Relaxed point defects in SnPO4F (C2/c)

Each is one defect in a periodic cell, named by the atoms that it adds and removes. Nearby atoms may have rearranged, and its site needn't be the most stable one. Unless it was free, the lattice is the bulk crystal's, which may come from another functional.

P in place of one O atom (F10O39P11Sn10, charge +4, atomic moments summing to 0.8 μB), loosely relaxed in r2SCAN:
70
Lattice="6.8033 3.9579 6.6676 7.1545 3.9579 -6.6312 -3.3138 7.9158 -6.6585" pbc="T T T"
O 5.331 10.315 -10.856
Sn 5.857 11.93 -9.839
O 2.019 9.772 -9.307
O 3.887 7.668 -9.077
F 4.708 11.164 -8.314
O 0.038 9.693 -7.653
O 7.098 9.696 -7.578
O 5.151 7.025 -6.975
Sn 0.218 7.929 -6.577
Sn 3.845 11.945 -6.595
Sn 7.465 8.071 -6.498
O 5.294 4.539 -6.245
O 2.097 8.502 -6.176
O 5.687 12.63 -5.909
P 5.62 5.932 -5.803
O 7.13 6.234 -5.802
O 3.962 10.152 -5.76
O 0.375 6.275 -5.464
P 2.805 9.347 -5.105
F 2.653 4.532 -4.998
F 6.258 8.79 -5.042
P 9.986 9.219 -4.995
P -0.765 5.417 -4.897
F -0.694 8.837 -4.949
O 7.545 14.082 -4.902
F 9.752 12.598 -4.831
P 6.265 13.073 -4.584
O 4.95 6.301 -4.507
O 1.779 10.277 -4.482
O 8.794 9.957 -4.329
O 10.641 8.36 -3.95
O 3.403 8.455 -4.029
P 5.047 3.011 -3.948
O -0.17 4.492 -3.83
O 6.936 11.977 -3.798
Sn 5.213 7.997 -3.384
Sn 1.679 4.023 -3.343
Sn 8.858 11.598 -3.26
O 6.993 7.252 -2.954
O 3.887 3.587 -2.725
O 0.489 7.547 -2.593
O 3.82 11.484 -2.631
O 8.892 5.783 -2.407
O 2.095 5.655 -2.285
O 5.505 9.66 -2.327
P 7.678 6.561 -1.8
F 11.517 6.97 -1.825
F 4.414 7.161 -1.679
P 11.287 10.429 -1.676
F 0.926 3.223 -1.608
P 1.092 6.581 -1.574
P 4.485 10.562 -1.608
F 7.954 11.065 -1.551
P 4.429 2.654 -1.519
O 10.151 9.513 -1.268
O 6.734 5.565 -1.111
O 3.4 9.721 -0.905
O 8.22 7.566 -0.798
O 5.266 3.419 -0.583
O 5.222 11.421 -0.579
O 1.763 7.382 -0.483
Sn 10.218 7.71 -0.342
Sn 3.598 7.967 0.032
O 2.204 4.366 0.551
O 5.375 8.545 0.701
O 3.835 6.235 1.026
F 6.274 4.855 1.687
O 8.618 6.031 2.855
Sn 5.329 3.982 3.324
O 5.282 5.807 4.228

P in place of one O atom (F10O39P11Sn10, charge -2, atomic moments summing to 0.8 μB), loosely relaxed in r2SCAN:
70
Lattice="6.8033 3.9579 6.6676 7.1545 3.9579 -6.6312 -3.3138 7.9158 -6.6585" pbc="T T T"
Sn 5.381 12.042 -10.099
O 2.098 9.671 -9.052
O 7.175 11.477 -9.118
F 4.562 11.089 -8.306
O 0.048 9.634 -7.615
O 7.035 9.606 -7.491
O 5.256 7.455 -7.271
O 8.805 11.387 -7.25
Sn 0.278 7.869 -6.678
Sn 3.67 11.866 -6.691
Sn 7.211 7.826 -6.545
O 2.171 8.4 -6.139
O 5.349 4.399 -5.98
O 5.492 12.299 -5.977
O 0.411 6.069 -5.812
O 3.882 10.139 -5.705
P 7.926 5.803 -5.391
P 2.808 9.261 -5.051
F 2.747 4.774 -4.957
P 9.831 9.3 -5.024
F 9.737 12.735 -4.999
P 6.235 13.191 -5.001
F -0.09 8.54 -4.872
F 6.212 8.804 -4.908
P 6.059 5.073 -4.775
O -1.71 6.155 -4.379
O 5.053 6.155 -4.269
O 8.748 10.125 -4.292
O 1.782 10.161 -4.343
O -0.028 4.313 -4.121
O 3.454 8.362 -4.006
O 10.505 8.367 -4.016
O 6.996 12.305 -4.016
O 6.384 4.088 -3.661
Sn 5.297 7.894 -3.355
Sn 8.842 11.889 -3.356
Sn 1.79 3.981 -3.343
O 10.67 11.469 -2.664
O 3.626 3.535 -2.624
O 3.698 11.497 -2.629
O 1.836 5.774 -2.459
O 7.081 7.502 -2.541
O 5.402 9.664 -2.43
O 12.408 9.688 -2.363
O 8.891 5.784 -2.085
F 0.889 3.157 -1.768
P 4.38 2.626 -1.663
F 4.327 7.11 -1.703
F 11.338 7.138 -1.681
P 4.422 10.554 -1.667
F 7.918 11.044 -1.721
P 0.822 6.592 -1.62
P 11.364 10.562 -1.639
P 7.796 6.647 -1.5
O 3.339 9.713 -0.968
O 10.274 9.671 -1.009
O 6.735 5.784 -0.789
O 5.23 11.358 -0.666
O 5.118 3.485 -0.636
O 8.452 7.598 -0.482
Sn 3.49 7.948 -0.031
Sn 10.366 7.929 -0.014
O 2.04 4.569 0.484
O 5.365 8.408 0.503
O 10.559 6.144 0.898
O 3.757 6.285 1.046
P 6.098 9.236 1.57
F 6.103 4.75 1.674
O 8.539 6.147 2.407
Sn 5.173 3.972 3.323

P in place of one Sn atom (F10O40P11Sn9, charge +1), loosely relaxed in r2SCAN:
70
Lattice="6.8033 3.9579 6.6676 7.1545 3.9579 -6.6312 -3.3138 7.9158 -6.6585" pbc="T T T"
O 5.321 10.127 -10.917
Sn 5.481 11.881 -9.962
O 7.165 11.215 -9.104
O 2.11 9.715 -9.013
P 4.705 6.695 -8.264
F 4.472 11.139 -8.343
O 0.037 9.666 -7.557
O 7.036 9.422 -7.374
O 5.623 7.529 -7.309
O 8.689 11.363 -7.171
Sn 0.168 7.877 -6.65
P 7.139 7.925 -6.625
O 5.586 4.507 -6.102
O 2.017 8.346 -6.001
O 5.493 12.372 -5.959
O 7.247 6.433 -5.865
O 8.648 8.317 -5.932
O 0.242 6.088 -5.73
O 3.774 10.148 -5.738
F 6.33 8.584 -5.305
P 6.278 5.437 -5.119
F 2.731 4.798 -4.958
P 9.575 9.164 -4.998
P 2.749 9.257 -5.018
F -0.66 8.671 -4.944
F 9.75 12.621 -4.947
P 6.244 13.237 -4.947
O 5.208 6.237 -4.371
O 1.708 10.104 -4.271
O 7.106 4.615 -4.164
O 8.7 10.1 -4.161
O 10.361 8.216 -4.099
O 3.512 8.372 -4.03
O 7.023 12.343 -3.992
O -0.048 4.422 -3.907
Sn 1.813 3.971 -3.312
Sn 5.318 7.923 -3.318
Sn 8.856 11.895 -3.256
O 7.181 7.475 -2.732
O 3.622 3.528 -2.607
O 3.604 11.429 -2.638
O 10.732 11.611 -2.493
O 8.96 5.722 -2.354
O 5.438 9.704 -2.438
O 12.392 9.726 -2.435
O 1.916 5.646 -2.242
P 7.926 6.638 -1.678
F 4.391 7.101 -1.679
F 11.337 7.195 -1.654
P 4.374 10.535 -1.674
P 4.378 2.644 -1.611
F 7.911 11.06 -1.639
P 0.844 6.456 -1.507
F 0.792 3.311 -1.308
O 3.373 9.602 -0.964
O 6.882 5.803 -0.914
O 10.48 9.855 -0.781
O 8.662 7.594 -0.739
O 5.12 11.403 -0.662
O 5.104 3.554 -0.623
Sn 6.955 4.024 0.021
Sn 3.45 7.847 0.003
Sn 10.479 8.01 0.024
O 3.437 5.996 0.797
O 5.266 8.25 0.773
O 10.552 6.261 1
F 6.021 4.804 1.675
P 6.005 9.212 1.706
O 8.495 6.146 2.485
Sn 5.082 3.969 3.294

Sn in place of one F atom (F9O40P10Sn11, charge +1), loosely relaxed in r2SCAN:
70
Lattice="6.8033 3.9579 6.6676 7.1545 3.9579 -6.6312 -3.3138 7.9158 -6.6585" pbc="T T T"
Sn 5.478 11.81 -9.952
O 2.143 9.762 -9.008
P 4.616 6.606 -8.285
F 4.583 11.1 -8.196
O -0.002 9.644 -7.641
O 5.295 7.506 -7.273
O 7.049 9.724 -7.273
O 8.78 11.527 -7.22
Sn 0.181 7.889 -6.687
Sn 7.081 7.73 -6.304
O 2.015 8.45 -6.091
O 5.5 4.173 -6.017
O 9.023 8.301 -5.879
O 5.395 12.414 -5.868
O 7.319 5.818 -5.67
O 0.344 6.139 -5.73
O 3.785 10.202 -5.703
P 6.226 5.002 -4.964
F -0.703 8.632 -4.976
P 2.724 9.263 -5.018
P 9.766 9.264 -4.974
Sn 6.246 10.419 -5.002
F 9.808 12.705 -5.017
F 2.671 4.735 -4.941
O -1.767 6.127 -4.324
O 1.703 10.132 -4.275
O 8.698 10.221 -4.313
O 5.163 5.852 -4.247
O 3.476 8.335 -4.085
O -0.02 4.389 -3.993
O 7.011 12.393 -3.998
O 6.907 4.121 -3.92
O 10.483 8.49 -3.882
Sn 5.404 7.751 -3.608
Sn 8.955 11.994 -3.311
Sn 1.762 4.013 -3.193
O 3.732 11.444 -2.761
O 3.631 3.53 -2.658
O 7.219 7.5 -2.707
O 10.751 11.439 -2.687
O 0.101 7.387 -2.55
O 5.47 9.663 -2.622
O 8.905 5.671 -2.383
O 12.468 9.652 -2.264
O 1.917 5.718 -2.198
F 4.46 7.157 -1.811
P 4.461 10.501 -1.798
P 7.893 6.597 -1.692
F 7.94 11.135 -1.732
P 4.341 2.648 -1.643
F 11.323 7.124 -1.648
F 0.829 3.255 -1.509
P 0.872 6.601 -1.503
O 3.418 9.621 -1.106
O 6.794 5.769 -0.985
O 10.317 9.735 -0.922
O 5.21 11.324 -0.761
O 8.61 7.449 -0.651
O 5.006 3.536 -0.589
Sn 3.561 7.898 -0.105
Sn 6.829 4.061 -0.017
Sn 10.412 7.988 0.016
O 5.38 8.339 0.61
O 3.623 6.147 0.87
O 10.506 6.242 0.987
P 6.088 9.223 1.637
F 6.007 4.812 1.686
P 9.494 5.441 1.754
O 8.463 6.19 2.559
Sn 5.15 3.963 3.378

Sn in place of one F atom (F9O40P10Sn11, charge +3), loosely relaxed in r2SCAN:
70
Lattice="6.8033 3.9579 6.6676 7.1545 3.9579 -6.6312 -3.3138 7.9158 -6.6585" pbc="T T T"
Sn 5.468 11.85 -9.966
O 2.104 9.704 -9.044
P 4.657 6.598 -8.283
F 4.552 11.078 -8.261
O -0.007 9.627 -7.645
O 5.409 7.498 -7.278
O 7.06 9.691 -7.266
O 8.783 11.472 -7.228
Sn 7.329 7.688 -6.772
Sn 0.187 7.897 -6.64
O 2.048 8.415 -6.055
O 5.514 4.344 -5.974
O 9.014 8.276 -5.889
O 5.484 12.147 -5.908
O 0.337 6.152 -5.678
O 3.836 10.157 -5.672
O 7.316 6.083 -5.636
F 2.763 4.749 -5.026
P 6.222 5.223 -4.957
F -0.726 8.679 -4.975
P 2.749 9.235 -4.989
Sn 6.216 10.241 -5.025
P 6.25 13.209 -5.02
P 9.74 9.215 -4.928
F 9.715 12.713 -4.927
O -1.793 6.141 -4.285
O 5.159 6.15 -4.324
O 1.735 10.118 -4.267
O 8.642 10.129 -4.265
O 7.009 12.162 -4.116
O -0.024 4.372 -3.992
O 3.5 8.321 -4.029
O 6.907 4.375 -3.898
O 10.452 8.403 -3.864
Sn 1.832 3.983 -3.401
Sn 5.204 7.731 -3.153
Sn 8.929 11.887 -3.235
O 3.639 3.502 -2.708
O 7.135 7.465 -2.701
O 3.725 11.45 -2.698
O 0.093 7.371 -2.554
O 5.457 9.675 -2.568
O 10.767 11.461 -2.638
O 8.93 5.707 -2.385
O 1.866 5.613 -2.217
F 0.986 3.003 -1.779
P 4.331 2.619 -1.677
P 7.915 6.608 -1.682
P 4.428 10.523 -1.715
F 7.898 11.071 -1.678
F 4.317 6.954 -1.563
F 11.428 7.1 -1.638
P 0.895 6.585 -1.55
O 3.419 9.565 -1.083
O 6.868 5.777 -0.907
O 10.385 9.739 -0.894
O 8.645 7.531 -0.716
O 5.184 11.32 -0.677
O 5.016 3.514 -0.639
Sn 6.839 4.002 -0.052
Sn 10.483 7.937 -0.037
Sn 3.479 7.931 0.081
O 5.347 8.369 0.635
O 10.557 6.106 0.852
O 3.593 6.146 0.981
F 6.052 4.766 1.66
P 6.067 9.242 1.667
O 8.542 6.107 2.389
Sn 5.168 3.963 3.348
O 5.339 5.705 4.325

Sn in place of one F atom (F9O40P10Sn11, charge +5), loosely relaxed in r2SCAN:
70
Lattice="6.8033 3.9579 6.6676 7.1545 3.9579 -6.6312 -3.3138 7.9158 -6.6585" pbc="T T T"
Sn 5.417 11.901 -9.97
O 2.037 9.812 -9.156
O 7.056 11.205 -8.936
P 4.722 6.664 -8.385
F 4.475 11.102 -8.276
P 7.839 10.518 -7.877
O 0.01 9.608 -7.64
O 5.566 7.634 -7.521
O 8.835 11.447 -7.233
Sn 7.464 7.611 -6.945
O 6.897 9.842 -6.701
Sn 0.295 7.892 -6.645
O 2.183 8.488 -6.155
O 5.512 4.393 -5.994
O 5.534 12.229 -5.959
O 8.952 8.201 -5.795
O 7.303 6.123 -5.667
O 0.353 6.151 -5.685
O 4.037 10.169 -5.579
P 6.265 13.349 -5.09
P -0.74 5.322 -4.982
P 6.213 5.28 -4.979
F -0.658 8.64 -4.967
P 2.839 9.227 -5.002
F 9.717 12.693 -5.032
F 2.742 4.789 -4.946
Sn 6.217 10.521 -4.947
P 9.61 9.166 -4.835
O 5.15 6.211 -4.357
O 1.794 10.132 -4.351
O -1.804 6.209 -4.328
O 8.448 10.149 -4.284
O 7.003 12.284 -4.143
O 3.483 8.256 -4.038
O 6.879 4.436 -3.902
O -0.043 4.453 -3.927
O 10.292 8.408 -3.711
Sn 1.768 3.956 -3.364
Sn 8.971 11.968 -3.261
O 5.641 9.804 -3.168
Sn 5.044 7.608 -2.978
O 10.803 11.48 -2.769
O 3.66 11.318 -2.692
O 3.552 3.63 -2.565
O 6.988 7.528 -2.565
O 8.861 5.771 -2.396
P 4.65 10.448 -2
F 1.016 2.68 -1.885
P 4.309 2.656 -1.655
O 1.297 5.2 -1.698
F 7.998 11.113 -1.708
P 7.885 6.673 -1.63
F 11.438 7.122 -1.605
F 4.2 6.547 -1.492
O 4.088 9.048 -1.55
O 10.472 9.899 -0.872
O 5.412 11.128 -0.923
O 6.903 5.837 -0.779
O 8.664 7.629 -0.738
O 5.034 3.478 -0.586
Sn 6.836 4.018 -0.046
Sn 10.476 8.087 -0.041
Sn 3.571 7.776 0.092
O 5.362 8.331 0.7
O 10.593 6.221 0.82
O 3.508 6.092 1.133
F 6.059 4.727 1.686
O 8.503 6.179 2.288
Sn 5.081 3.938 3.333
O 5.339 5.692 4.237

Sn in place of one F atom (F9O40P10Sn11, charge -1), loosely relaxed in r2SCAN:
70
Lattice="6.8033 3.9579 6.6676 7.1545 3.9579 -6.6312 -3.3138 7.9158 -6.6585" pbc="T T T"
Sn 5.543 11.851 -9.941
O 2.158 9.69 -9.02
F 4.627 11.072 -8.219
O 7.073 9.652 -7.944
O 0.009 9.678 -7.684
O 5.237 7.474 -7.299
Sn 0.076 7.935 -6.689
Sn 7.181 7.889 -6.518
O 1.924 8.435 -6.076
O 5.529 4.245 -5.996
O 5.432 12.39 -5.912
O 0.281 6.182 -5.751
O 7.289 5.964 -5.692
O 3.741 10.09 -5.662
F 2.745 4.747 -4.999
P 6.254 5.12 -4.957
F -0.758 8.741 -4.993
P 2.602 9.232 -4.964
P 9.825 9.247 -5.009
Sn 6.223 9.981 -4.986
F 9.703 12.677 -4.98
P 6.22 13.264 -4.927
O 1.588 10.233 -4.387
O 8.671 10.11 -4.343
O 5.196 5.91 -4.187
O -1.722 6.109 -4.211
O 0.05 4.352 -4.085
O 6.99 4.215 -3.951
O 3.195 8.354 -3.903
O 10.474 8.482 -3.863
O 6.989 12.362 -3.944
Sn 5.298 7.864 -3.447
Sn 1.848 4.024 -3.275
Sn 8.859 11.891 -3.308
O 0.316 7.647 -2.792
O 3.717 3.542 -2.692
O 3.665 11.353 -2.669
O 10.667 11.369 -2.711
O 2.079 5.857 -2.556
O 7.213 7.468 -2.611
O 8.933 5.664 -2.285
O 12.458 9.663 -2.297
O 5.414 9.641 -2.044
P 0.967 6.644 -1.822
P 4.398 2.639 -1.675
F 4.393 7.124 -1.691
F 11.338 7.079 -1.655
F 7.862 11.103 -1.69
F 0.948 3.192 -1.635
P 7.894 6.58 -1.611
P 11.373 10.534 -1.632
P 4.352 10.569 -1.531
O 10.307 9.638 -0.966
O 6.812 5.72 -0.915
O 3.245 9.777 -0.799
O 1.652 7.432 -0.689
O 5.093 3.5 -0.622
O 4.98 11.589 -0.561
O 8.622 7.405 -0.548
Sn 3.493 7.942 -0.053
Sn 6.914 3.975 0.019
Sn 10.472 7.915 0.023
O 2.119 4.373 0.567
O 5.319 8.385 0.65
O 10.58 6.154 0.983
O 3.692 6.266 1.026
F 6.065 4.775 1.703
P 6.084 9.231 1.651
O 8.528 6.187 2.5
Sn 5.145 3.962 3.375

Sn in place of one F atom (F9O40P10Sn11, charge -3), loosely relaxed in r2SCAN:
70
Lattice="6.8033 3.9579 6.6676 7.1545 3.9579 -6.6312 -3.3138 7.9158 -6.6585" pbc="T T T"
O 5.344 10.037 -10.825
Sn 5.488 11.818 -9.928
O 2.227 9.929 -8.807
F 4.628 11.088 -8.179
P 4.75 6.49 -8.137
O 7.05 9.686 -7.964
O -0.012 9.688 -7.631
O 5.34 7.225 -6.963
Sn 0.072 7.919 -6.679
Sn 7.373 7.651 -6.36
O 1.885 8.434 -5.991
O 5.28 12.498 -6.033
O 5.458 4.136 -5.861
O 3.655 10.157 -5.698
O 7.34 5.724 -5.623
O 0.241 6.207 -5.626
Sn 6.564 10.12 -5.33
F 9.844 12.801 -5.229
P 9.904 9.104 -5.147
F 2.697 4.73 -5.007
F -0.81 8.705 -4.986
P 2.6 9.278 -4.951
P 6.204 5.035 -4.865
P 6.055 13.22 -4.913
O 8.643 9.828 -4.65
O 1.57 10.219 -4.3
O 5.221 5.955 -4.169
O -0.034 4.337 -4.029
O 6.658 12.194 -3.992
O 3.271 8.417 -3.92
O 10.601 8.596 -3.87
O 6.89 4.148 -3.806
Sn 5.402 8.023 -3.603
Sn 1.793 4.017 -3.278
Sn 9.092 11.948 -3.201
O 0.277 7.662 -2.842
O 3.769 11.363 -2.795
O 7.262 7.51 -2.67
O 3.633 3.569 -2.63
O 2.033 5.874 -2.626
O 11.113 11.376 -2.564
O 8.904 5.663 -2.327
O 5.523 9.679 -2.175
O 12.633 9.469 -2.019
P 0.935 6.66 -1.872
F 4.451 7.212 -1.795
F 0.93 3.139 -1.659
P 7.861 6.583 -1.659
P 4.42 10.555 -1.655
P 4.35 2.726 -1.569
F 11.333 7.023 -1.634
F 7.813 10.949 -1.457
O 6.735 5.738 -1.023
O 10.36 9.572 -0.96
O 3.299 9.722 -1.023
O 1.65 7.464 -0.775
O 8.583 7.375 -0.562
O 4.986 11.527 -0.603
O 4.894 3.681 -0.477
Sn 3.516 7.923 -0.145
Sn 6.79 4.012 -0.017
Sn 10.437 7.845 0.042
O 2.411 4.01 0.545
O 5.336 8.389 0.623
O 3.693 6.162 0.806
O 10.479 6.117 1.065
F 6.054 4.83 1.732
P 6.03 9.219 1.686
O 8.395 6.216 2.482
Sn 5.198 3.962 3.413

Sn in place of one F atom (F9O40P10Sn11, charge +2, atomic moments summing to 0.7 μB), loosely relaxed in r2SCAN:
70
Lattice="6.8033 3.9579 6.6676 7.1545 3.9579 -6.6312 -3.3138 7.9158 -6.6585" pbc="T T T"
Sn 5.48 11.82 -9.958
O 2.125 9.721 -9.024
P 4.636 6.59 -8.285
F 4.577 11.077 -8.227
O -0.002 9.631 -7.64
O 5.344 7.505 -7.287
O 7.061 9.729 -7.272
O 8.793 11.506 -7.233
Sn 0.187 7.888 -6.662
Sn 7.201 7.715 -6.508
O 2.038 8.425 -6.077
O 5.507 4.218 -5.977
O 5.442 12.256 -5.886
O 7.327 5.904 -5.668
O 0.346 6.145 -5.698
O 3.825 10.163 -5.69
F 2.718 4.722 -4.98
P 6.229 5.09 -4.961
F -0.712 8.65 -4.974
P 2.742 9.243 -5.01
P 9.766 9.235 -4.956
Sn 6.24 10.262 -5.026
F 9.759 12.705 -4.968
P 6.213 13.263 -4.96
O 5.16 5.996 -4.309
O -1.779 6.125 -4.303
O 1.727 10.123 -4.28
O 8.663 10.161 -4.307
O 3.483 8.317 -4.055
O 7.008 12.26 -4.056
O -0.019 4.374 -3.992
O 6.903 4.245 -3.887
O 10.472 8.446 -3.868
Sn 5.292 7.737 -3.362
Sn 1.799 3.991 -3.291
Sn 8.931 11.927 -3.274
O 3.641 3.51 -2.678
O 7.184 7.456 -2.734
O 3.735 11.434 -2.734
O 10.747 11.422 -2.671
O 0.112 7.385 -2.565
O 5.468 9.653 -2.578
O 8.929 5.676 -2.378
O 12.489 9.65 -2.283
O 1.901 5.672 -2.217
P 4.446 10.507 -1.751
P 4.342 2.625 -1.657
P 7.909 6.592 -1.695
F 4.394 7.058 -1.686
F 7.919 11.089 -1.701
F 0.901 3.159 -1.619
F 11.382 7.102 -1.642
P 0.895 6.599 -1.535
O 3.416 9.597 -1.086
O 6.834 5.766 -0.953
O 10.363 9.718 -0.9
O 8.624 7.493 -0.7
O 5.201 11.32 -0.718
O 5.022 3.514 -0.612
Sn 6.844 4.021 -0.032
Sn 3.522 7.922 -0.002
Sn 10.446 7.942 -0.007
O 5.372 8.355 0.62
O 1.909 4.324 0.721
O 3.622 6.158 0.939
O 10.527 6.152 0.913
F 6.035 4.781 1.672
P 6.084 9.228 1.655
O 8.507 6.141 2.474
Sn 5.165 3.957 3.364

Sn in place of one F atom (F9O40P10Sn11, charge +4, atomic moments summing to 0.8 μB), loosely relaxed in r2SCAN:
70
Lattice="6.8033 3.9579 6.6676 7.1545 3.9579 -6.6312 -3.3138 7.9158 -6.6585" pbc="T T T"
Sn 5.444 11.855 -9.968
O 2.079 9.724 -9.074
O 7.161 11.275 -9.077
P 4.671 6.613 -8.313
F 4.529 11.066 -8.261
O -0.005 9.618 -7.633
O 5.449 7.539 -7.347
O 8.775 11.529 -7.198
O 7.011 9.757 -7.007
Sn 7.359 7.658 -6.811
Sn 0.24 7.889 -6.644
O 2.111 8.433 -6.084
O 5.528 4.347 -5.999
O 9.008 8.246 -5.883
O 5.496 12.164 -5.908
O 0.354 6.152 -5.678
O 7.322 6.087 -5.63
O 3.939 10.138 -5.609
F 2.767 4.76 -5
P 6.221 5.224 -4.971
P -0.731 5.299 -4.999
F -0.702 8.649 -4.977
P 2.787 9.218 -4.977
Sn 6.22 10.365 -4.966
P 6.246 13.255 -5.027
P 9.691 9.202 -4.915
F 9.71 12.727 -4.946
O 5.147 6.155 -4.36
O -1.8 6.163 -4.315
O 1.765 10.124 -4.296
O 8.542 10.121 -4.287
O 6.991 12.187 -4.109
O -0.031 4.405 -3.967
O 3.477 8.276 -4.001
O 6.885 4.382 -3.894
O 10.396 8.415 -3.828
Sn 1.815 4.003 -3.379
Sn 8.938 11.902 -3.242
Sn 5.153 7.666 -3.104
O 5.512 9.73 -2.862
O 3.613 3.538 -2.659
O 7.087 7.477 -2.659
O 3.73 11.469 -2.742
O 10.774 11.457 -2.683
O 8.911 5.722 -2.407
O 1.714 5.507 -2.01
F 0.98 2.923 -1.805
P 4.495 10.522 -1.847
P 4.322 2.623 -1.666
P 7.909 6.612 -1.67
F 7.936 11.066 -1.689
F 11.446 7.104 -1.634
F 4.29 6.845 -1.534
P 0.829 6.602 -1.42
O 3.597 9.427 -1.277
O 6.884 5.772 -0.88
O 10.408 9.778 -0.886
O 5.292 11.239 -0.8
O 8.655 7.541 -0.723
O 5.026 3.488 -0.615
Sn 6.843 3.986 -0.047
Sn 10.485 7.972 -0.043
Sn 3.504 7.927 0.085
O 5.362 8.362 0.643
O 10.568 6.134 0.856
O 3.54 6.161 1.028
F 6.041 4.756 1.649
O 8.531 6.142 2.369
Sn 5.138 3.964 3.33
O 5.339 5.703 4.299

Sn in place of one O atom (F10O39P10Sn11, charge +2), loosely relaxed in r2SCAN:
70
Lattice="6.8033 3.9579 6.6676 7.1545 3.9579 -6.6312 -3.3138 7.9158 -6.6585" pbc="T T T"
O 5.261 10.146 -10.975
Sn 5.314 11.998 -10.156
O 2.09 9.551 -9.136
F 4.452 11.121 -8.465
P 1.067 10.327 -8.346
O 0.059 9.513 -7.586
O 7.007 9.681 -7.594
O 5.345 7.44 -7.294
Sn 7.201 7.894 -6.72
Sn 3.804 11.794 -6.671
Sn 0.241 7.787 -6.585
O 5.649 12.283 -6.109
O 2.075 8.351 -6.025
O 3.908 10.048 -5.768
O 5.627 4.325 -5.656
O 0.311 6.058 -5.618
O 7.361 6.202 -5.644
O 7.411 14.009 -5.606
P 9.807 9.208 -5.126
F -0.612 8.762 -5.008
F 6.443 8.768 -5.015
P 2.906 9.143 -5.023
P 6.309 13.118 -5.009
F 2.837 4.688 -4.888
F 9.638 12.658 -4.906
P 6.541 5.21 -4.803
O 8.758 9.996 -4.338
O 3.737 8.133 -4.225
O 1.99 9.981 -4.119
O -0.216 4.305 -3.975
O 6.944 12.179 -3.986
O 5.648 6.054 -3.804
Sn 1.65 3.851 -3.451
Sn 5.541 8.11 -3.361
Sn 8.761 11.685 -3.291
O 0.004 7.448 -2.747
O 3.564 3.38 -2.603
O 10.581 11.366 -2.561
O 3.733 11.719 -2.579
O 1.84 5.662 -2.501
O 8.813 5.832 -2.474
O 5.394 9.896 -2.512
O 12.379 9.656 -2.395
O 7.194 7.771 -2.299
P 0.804 6.614 -1.771
F 0.9 3.055 -1.733
F 4.379 7.62 -1.717
P 4.408 10.706 -1.663
Sn 4.262 5.354 -1.6
F 11.395 7.137 -1.649
P 11.385 10.5 -1.6
F 7.892 10.922 -1.614
P 7.916 6.654 -1.545
O 3.284 9.872 -1.004
O 6.831 5.693 -0.922
O 1.631 7.519 -0.852
O 5.178 3.382 -0.751
O 10.414 9.611 -0.794
O 5.174 11.405 -0.549
O 8.742 7.299 -0.447
Sn 3.328 8.163 0.005
Sn 10.619 7.857 0.118
O 1.955 4.393 0.441
O 5.223 8.402 0.618
O 3.593 6.241 0.748
F 6.087 4.661 1.57
P 5.95 9.227 1.678
O 8.519 6.047 2.319
O 3.46 4.34 2.412
Sn 5.207 3.923 3.308

Sn in place of one O atom (F10O39P10Sn11, charge +4), loosely relaxed in r2SCAN:
70
Lattice="6.8033 3.9579 6.6676 7.1545 3.9579 -6.6312 -3.3138 7.9158 -6.6585" pbc="T T T"
Sn 2.569 10.91 -11.006
O 5.393 10.209 -10.784
Sn 5.875 11.86 -9.779
O 2.058 9.651 -9.157
F 4.59 11.126 -8.364
O -0.01 9.652 -7.668
O 7.114 9.719 -7.608
O 4.968 7.027 -6.875
Sn 0.167 7.974 -6.555
Sn 7.525 8.115 -6.546
O 5.249 4.583 -6.168
O 2.046 8.463 -6.071
O 5.565 12.468 -6.086
O 7.106 6.267 -5.925
P 5.601 6.019 -5.781
O 3.875 10.144 -5.676
O 0.384 6.292 -5.486
F 2.704 4.692 -5.064
F 6.309 8.757 -5.032
P 2.764 9.3 -5.011
P -0.667 5.365 -4.88
F -0.758 8.798 -4.894
P 9.943 9.256 -4.884
P 6.26 13.174 -4.929
F 9.746 12.667 -4.818
O 5.102 6.318 -4.401
O 8.749 10.022 -4.269
O 1.729 10.175 -4.299
O 3.437 8.39 -3.988
O 6.974 12.199 -4.016
O -0.002 4.469 -3.848
O 10.545 8.365 -3.826
Sn 1.864 3.979 -3.322
Sn 5.266 8.061 -3.32
Sn 8.72 11.673 -3.199
O 3.778 3.539 -2.716
O 7.061 7.502 -2.683
O 8.77 5.745 -2.525
O 0.523 7.642 -2.508
O 3.672 11.523 -2.447
O 10.59 11.53 -2.401
O 2.113 5.707 -2.332
O 5.407 9.739 -2.266
O 12.339 9.694 -2.243
P 7.693 6.517 -1.725
F 4.446 7.162 -1.652
P 4.373 2.615 -1.626
F 0.971 3.227 -1.622
P 1.14 6.597 -1.572
F 11.336 6.993 -1.629
P 11.159 10.388 -1.598
F 7.788 11.02 -1.559
P 4.394 10.59 -1.486
O 10.02 9.473 -1.162
O 6.665 5.567 -1.118
O 3.352 9.706 -0.751
O 5.161 3.395 -0.613
O 8.389 7.253 -0.577
O 1.824 7.326 -0.435
O 5.127 11.423 -0.441
Sn 10.215 7.781 -0.136
Sn 6.99 3.972 0.053
Sn 3.663 7.897 0.07
O 2.219 4.405 0.627
O 5.436 8.493 0.733
O 10.714 6.226 1.132
O 3.845 6.247 1.183
F 6.153 4.764 1.743
O 8.571 6.133 2.475
Sn 5.225 3.944 3.408
